Relaxed structures from a DFT study of interstitial Cl at the 90° Shockley partial in Si (Fd-3m)

They can include metastable forms and reference structures, such as a clean host or a free molecule. Learned potentials proposed many of the starting structures, and made any amorphous part.

The defect in the dipole's cell (ClSi576, charge -1), relaxed in r2SCAN:
577
Lattice="18.8602 -18.9094 0.0129 21.0645 18.9094 -0.0214 0 0 15.3992" pbc="T T T"
Si 19.639 -16.149 0.017
Si 21.828 -15.347 0.019
Si 15.063 -12.994 0.01
Si 21.736 -12.991 0.014
Si 17.287 -12.204 0.016
Si 23.922 -12.163 0.013
Si 10.552 -9.853 0.012
Si 17.256 -9.839 0.011
Si 23.892 -9.822 0.01
Si 19.481 -9.055 0.012
Si 19.512 -6.695 0.012
Si 26.113 -6.703 0.007
Si 8.264 -5.877 0.007
Si 15.069 -5.895 0.005
Si 21.738 -5.903 0.01
Si 28.327 -5.942 0.032
Si 15.17 -3.532 0.005
Si 21.847 -3.545 0.009
Si 3.682 -2.754 0.019
Si 17.44 -2.758 0.005
Si 24.08 -2.748 0.002
Si 17.749 -0.412 0.013
Si 1.085 0.399 0.033
Si 20.279 2.743 0.005
Si 33.977 2.723 0.005
Si 7.344 2.792 0.002
Si 13.755 2.889 0.018
Si 29.355 3.441 -0.003
Si 22.525 3.545 0.001
Si 36.203 3.547 -0.002
Si 15.967 3.596 0.008
Si 29.376 5.841 0.005
Si 16.026 5.932 0.011
Si 22.633 5.903 0
Si 18.238 6.702 0.003
Si 24.875 6.682 0
Si 31.615 6.66 -0.004
Si 18.257 9.048 0.007
Si 24.902 9.049 -0.001
Si 11.642 9.059 -0.005
Si 13.849 9.82 0.029
Si 20.463 9.846 -0.002
Si 27.134 9.839 0.006
Si 20.426 12.202 -0.002
Si 27.109 12.213 -0.003
Si 16.022 12.923 -0.008
Si 22.634 12.996 -0.006
Si 22.538 15.354 -0.006
Si 18.099 16.135 -0.008
Si 28.358 -3.598 0.057
Si 3.351 -0.395 0.082
Si 7.634 0.429 0.072
Si 13.823 12.155 0.063
Si 30.595 -2.962 0.226
Si 13.356 0.607 0.262
Si 31.161 -0.951 1.277
Si 11.143 0.615 1.256
Si 11.724 -3.424 1.805
Si 33.439 -0.658 1.775
Si 10.586 2.866 1.76
Si 16.312 -16.146 1.935
Si 18.517 -15.347 1.94
Si 18.418 -12.99 1.937
Si 25.024 -12.96 1.924
Si 13.894 -12.251 1.936
Si 20.626 -12.201 1.937
Si 13.891 -9.859 1.927
Si 20.59 -9.845 1.934
Si 27.182 -9.823 1.912
Si 16.129 -9.062 1.938
Si 29.402 -9.105 1.934
Si 9.432 -9.034 1.937
Si 22.798 -9.046 1.937
Si 29.389 -6.786 1.946
Si 16.164 -6.688 1.94
Si 22.821 -6.697 1.935
Si 9.439 -6.631 1.928
Si 18.407 -5.909 1.937
Si 25.035 -5.915 1.932
Si 11.687 -5.821 1.868
Si 25.116 -3.564 1.935
Si 4.837 -3.53 1.947
Si 18.515 -3.548 1.94
Si 20.762 -2.752 1.929
Si 14.058 -2.703 1.908
Si 21.051 -0.404 1.911
Si 27.606 -0.446 1.914
Si 23.319 0.394 1.86
Si 37.692 0.4 1.907
Si 16.982 2.748 1.936
Si 23.638 2.741 1.913
Si 4.077 2.762 1.933
Si 32.721 3.391 1.938
Si 19.208 3.54 1.931
Si 25.928 3.492 1.905
Si 6.229 3.608 1.906
Si 12.722 3.725 1.923
Si 32.719 5.807 1.919
Si 19.311 5.895 1.928
Si 26 5.87 1.914
Si 12.742 6.033 1.933
Si 28.256 6.639 1.944
Si 14.959 6.731 1.936
Si 21.533 6.696 1.924
Si 8.343 6.764 1.865
Si 28.27 9.035 1.927
Si 14.959 9.058 1.949
Si 21.564 9.056 1.925
Si 17.16 9.836 1.932
Si 23.788 9.849 1.921
Si 17.123 12.178 1.932
Si 23.761 12.213 1.922
Si 19.312 12.986 1.923
Si 25.983 13.015 1.923
Si 19.211 15.337 1.917
Si 21.396 16.144 1.915
Si 21.071 18.502 1.919
Si 33.786 -2.962 1.961
Si 27.33 -2.794 1.979
Si 7.061 -2.702 1.955
Si 14.538 -0.378 2.007
Si 4.482 0.416 2.001
Si 16.754 0.396 1.958
Si 30.378 2.636 2.036
Si 31.598 -6.07 2.056
Si 6.795 -0.337 2.107
Si 31.601 -3.755 2.163
Si 29.749 0.327 2.587
Si 11.243 -0.342 3.464
Si 34.313 0.342 3.745
Si 9.475 3.681 3.696
Si 26.084 -9.073 3.844
Si 12.775 -9.027 3.843
Si 12.793 -6.63 3.822
Si 10.664 -2.647 3.753
Si 24.275 -0.407 3.827
Si 36.603 -0.42 3.81
Si 1.094 0.404 3.843
Si 26.49 0.369 3.79
Si 33.99 2.706 3.828
Si 13.698 2.778 3.828
Si 22.534 3.541 3.837
Si 36.211 3.535 3.835
Si 22.64 5.903 3.842
Si 9.453 6.005 3.767
Si 31.606 6.644 3.849
Si 24.884 6.688 3.834
Si 24.918 9.063 3.839
Si 20.452 9.835 3.85
Si 27.154 9.868 3.844
Si 20.418 12.192 3.849
Si 27.152 12.26 3.842
Si 22.623 12.987 3.844
Si 22.52 15.343 3.84
Si 19.642 -16.147 3.866
Si 21.83 -15.343 3.869
Si 15.063 -13.008 3.856
Si 21.732 -12.993 3.862
Si 17.286 -12.214 3.86
Si 23.925 -12.196 3.859
Si 10.548 -9.863 3.858
Si 17.257 -9.85 3.858
Si 23.884 -9.853 3.858
Si 19.481 -9.063 3.858
Si 19.51 -6.705 3.858
Si 26.08 -6.745 3.857
Si 28.297 -6.046 3.867
Si 15.051 -5.871 3.862
Si 21.732 -5.908 3.858
Si 8.326 -5.797 3.861
Si 28.311 -3.738 3.88
Si 21.831 -3.555 3.854
Si 34.844 -3.647 3.914
Si 15.128 -3.497 3.869
Si 8.316 -3.384 3.852
Si 3.655 -2.761 3.861
Si 24.053 -2.761 3.854
Si 17.417 -2.747 3.865
Si 3.331 -0.402 3.867
Si 17.726 -0.401 3.918
Si 13.442 0.421 3.9
Si 19.99 0.392 3.866
Si 20.286 2.741 3.852
Si 26.985 2.698 3.875
Si 7.3 2.893 3.857
Si 15.916 3.546 3.857
Si 29.358 5.834 3.9
Si 16.005 5.897 3.86
Si 18.22 6.679 3.852
Si 11.648 6.764 3.856
Si 18.246 9.029 3.853
Si 11.64 9.084 3.866
Si 13.865 9.787 3.892
Si 13.855 12.104 3.939
Si 16.033 12.926 3.879
Si 18.122 16.137 3.852
Si 29.315 3.436 3.971
Si 30.445 -2.877 4.078
Si 7.711 0.604 4.123
Si 29.833 -0.652 4.715
Si 9.914 0.607 5.124
Si 27.607 -0.625 5.578
Si 10.453 2.85 5.629
Si 11.716 -3.432 5.738
Si 33.416 -0.447 5.736
Si 37.717 0.398 5.724
Si 8.358 6.745 5.717
Si 16.301 -16.154 5.787
Si 18.508 -15.356 5.792
Si 18.411 -12.998 5.789
Si 25.023 -12.945 5.797
Si 13.937 -12.205 5.78
Si 20.62 -12.209 5.789
Si 20.58 -9.855 5.787
Si 13.91 -9.83 5.768
Si 27.191 -9.832 5.764
Si 16.144 -9.05 5.78
Si 22.787 -9.064 5.782
Si 29.399 -9.074 5.8
Si 9.431 -9.038 5.783
Si 29.391 -6.752 5.812
Si 16.174 -6.685 5.778
Si 22.8 -6.72 5.785
Si 9.438 -6.639 5.782
Si 25.009 -5.952 5.782
Si 18.414 -5.911 5.782
Si 11.683 -5.828 5.761
Si 18.521 -3.555 5.78
Si 25.055 -3.62 5.786
Si 4.82 -3.543 5.776
Si 27.261 -2.915 5.785
Si 20.764 -2.756 5.78
Si 33.704 -2.81 5.795
Si 7.031 -2.704 5.768
Si 14.022 -2.697 5.818
Si 21.045 -0.408 5.786
Si 4.321 0.409 5.818
Si 16.598 0.402 5.845
Si 23.267 0.408 5.763
Si 16.97 2.743 5.785
Si 4.081 2.773 5.781
Si 23.6 2.753 5.775
Si 19.204 3.533 5.774
Si 25.866 3.537 5.77
Si 32.855 3.512 5.781
Si 6.239 3.629 5.8
Si 12.669 3.576 5.757
Si 12.711 5.921 5.766
Si 19.309 5.891 5.775
Si 25.977 5.901 5.77
Si 32.781 5.887 5.768
Si 14.928 6.676 5.79
Si 21.533 6.687 5.768
Si 28.227 6.68 5.791
Si 14.949 9.012 5.811
Si 21.563 9.047 5.771
Si 28.261 9.063 5.776
Si 17.156 9.798 5.785
Si 23.786 9.838 5.765
Si 17.134 12.138 5.788
Si 23.755 12.203 5.765
Si 19.314 12.98 5.777
Si 25.973 13.005 5.761
Si 19.227 15.337 5.777
Si 21.412 16.145 5.772
Si 21.116 18.509 5.753
Si 31.601 -6.024 5.859
Si 31.582 -3.702 5.925
Si 6.53 -0.371 5.881
Si 14.277 -0.338 5.946
Si 30.63 2.688 5.876
Si 31.247 0.387 6.209
Si 9.819 -0.37 7.311
Si 26.671 0.349 7.538
Si 10.415 -2.677 7.595
Si 24.387 -0.409 7.639
Si 34.511 0.365 7.623
Si 9.47 3.673 7.589
Si 9.445 5.995 7.644
Si 19.646 -16.148 7.717
Si 21.833 -15.346 7.718
Si 15.068 -12.995 7.711
Si 21.738 -12.99 7.713
Si 17.289 -12.203 7.715
Si 23.923 -12.162 7.713
Si 10.549 -9.856 7.71
Si 17.256 -9.839 7.711
Si 23.894 -9.821 7.71
Si 19.48 -9.056 7.712
Si 12.783 -9.047 7.694
Si 26.102 -9.04 7.689
Si 12.814 -6.664 7.673
Si 19.507 -6.697 7.713
Si 26.116 -6.701 7.705
Si 8.263 -5.873 7.704
Si 15.067 -5.897 7.705
Si 21.73 -5.907 7.711
Si 28.332 -5.937 7.73
Si 28.37 -3.591 7.737
Si 34.812 -3.642 7.695
Si 8.191 -3.502 7.696
Si 15.169 -3.533 7.706
Si 21.829 -3.55 7.712
Si 3.686 -2.754 7.72
Si 17.438 -2.759 7.707
Si 24.055 -2.754 7.705
Si 17.744 -0.412 7.715
Si 36.724 -0.415 7.67
Si 1.099 0.4 7.733
Si 19.976 0.397 7.697
Si 20.271 2.743 7.705
Si 27.008 2.702 7.655
Si 34.013 2.705 7.708
Si 7.342 2.791 7.702
Si 13.756 2.888 7.719
Si 22.514 3.547 7.7
Si 29.317 3.454 7.714
Si 36.223 3.549 7.702
Si 15.969 3.593 7.71
Si 16.029 5.927 7.716
Si 22.627 5.905 7.699
Si 29.359 5.851 7.701
Si 11.651 6.733 7.686
Si 18.24 6.697 7.705
Si 24.865 6.689 7.696
Si 31.606 6.654 7.689
Si 18.26 9.042 7.711
Si 11.645 9.055 7.696
Si 24.898 9.055 7.696
Si 13.855 9.807 7.731
Si 20.466 9.843 7.699
Si 27.126 9.855 7.695
Si 20.431 12.198 7.7
Si 27.105 12.224 7.691
Si 16.024 12.93 7.697
Si 22.638 12.994 7.695
Si 22.544 15.352 7.696
Si 18.108 16.13 7.694
Si 3.359 -0.395 7.782
Si 7.632 0.429 7.771
Si 13.833 12.137 7.766
Si 30.588 -2.859 7.867
Si 13.359 0.606 7.964
Si 31.141 -0.612 8.356
Si 11.144 0.615 8.956
Si 33.333 -0.605 9.388
Si 11.725 -3.421 9.504
Si 27.531 -0.431 9.54
Si 10.587 2.866 9.461
Si 16.329 -16.145 9.635
Si 18.528 -15.343 9.641
Si 18.422 -12.988 9.636
Si 25.025 -12.96 9.625
Si 13.896 -12.245 9.632
Si 20.629 -12.198 9.636
Si 13.893 -9.855 9.625
Si 20.591 -9.844 9.633
Si 27.184 -9.822 9.61
Si 16.13 -9.059 9.637
Si 29.404 -9.102 9.631
Si 9.432 -9.025 9.633
Si 22.799 -9.045 9.636
Si 29.395 -6.782 9.638
Si 16.164 -6.686 9.641
Si 22.82 -6.696 9.634
Si 9.439 -6.625 9.625
Si 18.407 -5.908 9.639
Si 25.033 -5.913 9.628
Si 11.689 -5.817 9.566
Si 25.115 -3.563 9.629
Si 4.839 -3.529 9.649
Si 18.513 -3.548 9.644
Si 33.747 -2.899 9.634
Si 20.758 -2.753 9.637
Si 14.059 -2.702 9.609
Si 21.037 -0.403 9.62
Si 23.294 0.399 9.573
Si 37.726 0.405 9.608
Si 16.984 2.747 9.64
Si 23.621 2.744 9.613
Si 4.077 2.762 9.635
Si 32.724 3.397 9.613
Si 19.209 3.539 9.635
Si 25.903 3.51 9.6
Si 6.229 3.608 9.607
Si 12.723 3.724 9.624
Si 32.723 5.813 9.609
Si 19.313 5.893 9.632
Si 25.991 5.886 9.61
Si 12.743 6.032 9.634
Si 14.96 6.73 9.64
Si 21.534 6.695 9.627
Si 28.235 6.687 9.617
Si 8.344 6.765 9.564
Si 21.566 9.055 9.627
Si 28.262 9.067 9.614
Si 17.161 9.836 9.632
Si 23.788 9.849 9.623
Si 17.124 12.178 9.631
Si 23.762 12.213 9.624
Si 19.315 12.982 9.624
Si 25.984 13.016 9.623
Si 19.216 15.332 9.617
Si 21.4 16.142 9.616
Si 21.092 18.502 9.623
Si 31.594 -6.031 9.723
Si 27.327 -2.788 9.654
Si 7.063 -2.702 9.656
Si 14.541 -0.377 9.71
Si 4.482 0.416 9.705
Si 16.758 0.395 9.665
Si 30.369 2.67 9.684
Si 14.96 9.058 9.655
Si 31.579 -3.711 9.783
Si 6.795 -0.336 9.809
Si 29.712 0.368 9.877
Si 11.243 -0.342 11.164
Si 34.305 0.348 11.369
Si 9.475 3.683 11.396
Si 26.085 -9.07 11.542
Si 12.779 -9.017 11.54
Si 12.796 -6.623 11.521
Si 10.664 -2.647 11.453
Si 24.292 -0.4 11.525
Si 36.6 -0.42 11.478
Si 26.504 0.389 11.464
Si 33.99 2.716 11.507
Si 13.698 2.778 11.529
Si 22.534 3.542 11.545
Si 36.215 3.541 11.525
Si 22.642 5.904 11.546
Si 9.454 6.007 11.466
Si 24.884 6.691 11.539
Si 31.614 6.666 11.536
Si 24.919 9.065 11.542
Si 27.154 9.872 11.547
Si 27.151 12.261 11.544
Si 22.624 12.987 11.546
Si 22.521 15.343 11.543
Si 18.113 16.14 11.54
Si 19.644 -16.146 11.57
Si 21.831 -15.342 11.571
Si 15.066 -13.002 11.551
Si 21.732 -12.992 11.563
Si 17.288 -12.211 11.558
Si 23.925 -12.194 11.559
Si 23.885 -9.851 11.557
Si 10.553 -9.849 11.552
Si 17.26 -9.846 11.557
Si 19.483 -9.06 11.558
Si 19.515 -6.702 11.558
Si 26.081 -6.742 11.552
Si 28.297 -6.042 11.556
Si 15.054 -5.867 11.563
Si 21.736 -5.904 11.558
Si 8.327 -5.797 11.561
Si 28.317 -3.734 11.559
Si 21.842 -3.552 11.556
Si 34.823 -3.626 11.576
Si 15.13 -3.494 11.57
Si 8.317 -3.384 11.553
Si 3.657 -2.762 11.565
Si 24.067 -2.754 11.554
Si 17.418 -2.746 11.569
Si 3.332 -0.403 11.574
Si 17.732 -0.401 11.627
Si 1.096 0.404 11.554
Si 13.441 0.421 11.601
Si 19.997 0.393 11.58
Si 20.289 2.742 11.557
Si 26.98 2.722 11.554
Si 7.3 2.894 11.557
Si 15.917 3.546 11.56
Si 29.272 3.548 11.559
Si 16.005 5.898 11.563
Si 29.346 5.912 11.557
Si 18.221 6.68 11.554
Si 11.648 6.769 11.555
Si 18.247 9.029 11.553
Si 11.64 9.09 11.564
Si 13.858 9.813 11.586
Si 20.453 9.836 11.552
Si 13.84 12.138 11.621
Si 20.418 12.192 11.551
Si 16.024 12.943 11.564
Si 30.461 -2.889 11.699
Si 7.71 0.604 11.825
Si 29.833 -0.641 11.997
Si 9.915 0.607 12.824
Si 31.347 0.612 13.126
Si 27.699 -0.6 13.206
Si 10.453 2.851 13.329
Si 11.716 -3.432 13.438
Si 33.443 -0.45 13.378
Si 37.684 0.396 13.418
Si 30.615 2.877 13.384
Si 32.877 3.573 13.447
Si 8.359 6.749 13.416
Si 16.29 -16.152 13.482
Si 18.501 -15.356 13.492
Si 18.409 -12.997 13.488
Si 25.024 -12.943 13.497
Si 13.952 -12.18 13.475
Si 20.619 -12.208 13.489
Si 20.582 -9.852 13.486
Si 13.919 -9.812 13.465
Si 27.192 -9.827 13.462
Si 22.791 -9.058 13.481
Si 29.399 -9.063 13.498
Si 9.434 -9.037 13.483
Si 16.152 -9.04 13.479
Si 16.18 -6.678 13.477
Si 22.81 -6.711 13.484
Si 29.389 -6.739 13.506
Si 9.439 -6.639 13.482
Si 18.42 -5.907 13.481
Si 25.022 -5.937 13.479
Si 11.684 -5.827 13.461
Si 18.529 -3.552 13.481
Si 25.092 -3.6 13.482
Si 4.822 -3.546 13.479
Si 27.309 -2.885 13.472
Si 20.774 -2.753 13.481
Si 33.71 -2.812 13.479
Si 7.032 -2.705 13.469
Si 14.021 -2.697 13.519
Si 21.074 -0.409 13.494
Si 4.321 0.41 13.523
Si 16.597 0.403 13.547
Si 23.308 0.405 13.477
Si 16.972 2.743 13.486
Si 4.081 2.774 13.483
Si 23.615 2.751 13.476
Si 19.206 3.534 13.477
Si 25.883 3.535 13.471
Si 6.239 3.631 13.501
Si 12.669 3.579 13.456
Si 12.71 5.924 13.465
Si 19.31 5.892 13.477
Si 25.986 5.899 13.471
Si 32.8 5.934 13.464
Si 14.924 6.688 13.487
Si 21.536 6.688 13.472
Si 28.235 6.682 13.493
Si 14.941 9.028 13.505
Si 21.565 9.048 13.473
Si 28.264 9.063 13.479
Si 17.151 9.805 13.478
Si 23.789 9.837 13.469
Si 17.125 12.146 13.475
Si 23.756 12.201 13.467
Si 19.307 12.984 13.475
Si 25.976 13 13.467
Si 19.216 15.343 13.47
Si 21.403 16.147 13.469
Si 21.094 18.51 13.455
Si 31.593 -5.988 13.552
Si 31.573 -3.653 13.604
Si 6.531 -0.371 13.583
Si 14.276 -0.338 13.647
Si 9.819 -0.371 15.011
Si 26.797 0.338 15.249
Cl 30.506 0.484 15.155
Si 10.414 -2.678 15.295
Si 24.468 -0.409 15.342
Si 34.433 0.377 15.319
Si 27.045 2.7 15.35
Si 9.47 3.675 15.288
Si 9.445 5.997 15.343
Si 12.786 -9.045 15.394
Si 26.101 -9.042 15.389
Si 12.816 -6.663 15.373
Si 34.814 -3.655 15.385
Si 8.191 -3.505 15.397
Si 36.67 -0.41 15.363
Si 19.984 0.396 15.393
Si 11.651 6.736 15.385
